Relaxed structures from a DFT study of the gas-phase oxidative addition Ir(Me-amd)(CO) + NH3 → IrH(Me-amd)(NH2)(CO); Me-amd: N,N'-dimethylacetamidinate

They can include metastable forms and fragments. Learned potentials proposed many of the starting structures.

A free molecule (5 C, 12 H, 1 Ir, 3 N and 1 O atoms, singlet), relaxed in ωB97X-D3(BJ):
22
pbc="F F F"
Ir 0.093 1.543 -0.254
C -1.572 -0.053 2.083
H -1.792 -1.091 2.379
H -2.532 0.467 1.928
H -1.061 0.44 2.929
N -0.772 0.019 0.893
C -0.171 -0.956 0.242
C -0.27 -2.429 0.517
H -0.988 -2.651 1.315
H 0.714 -2.826 0.812
H -0.584 -2.961 -0.394
N 0.571 -0.426 -0.731
C 1.284 -1.174 -1.733
H 0.629 -1.502 -2.562
H 2.075 -0.544 -2.165
H 1.777 -2.068 -1.312
C -0.491 3.136 0.476
O -0.892 4.102 0.951
H -1.322 1.411 -0.876
N 1.592 2.355 -1.193
H 1.978 1.861 -1.987
H 1.734 3.347 -1.317

The reactants' complex (5 C, 12 H, 1 Ir, 3 N and 1 O atoms, singlet), relaxed in ωB97X-D3(BJ):
22
pbc="F F F"
Ir -0.487 0.872 1.081
C -0.816 -2.297 -0.071
H -1.147 -2.638 -1.069
H -0.007 -2.976 0.263
H -1.667 -2.45 0.611
N -0.431 -0.91 -0.055
C 0.452 -0.389 -0.913
C 1.06 -1.157 -2.052
H 1.624 -2.018 -1.661
H 1.737 -0.54 -2.655
H 0.267 -1.551 -2.706
N 0.688 0.865 -0.588
C 1.562 1.812 -1.22
H 2.366 2.117 -0.529
H 1.001 2.722 -1.494
H 2.028 1.411 -2.134
C -0.241 2.547 1.729
O -0.051 3.629 2.11
N -1.812 0.312 2.638
H -2.647 0.891 2.636
H -2.106 -0.654 2.529
H -1.373 0.399 3.55
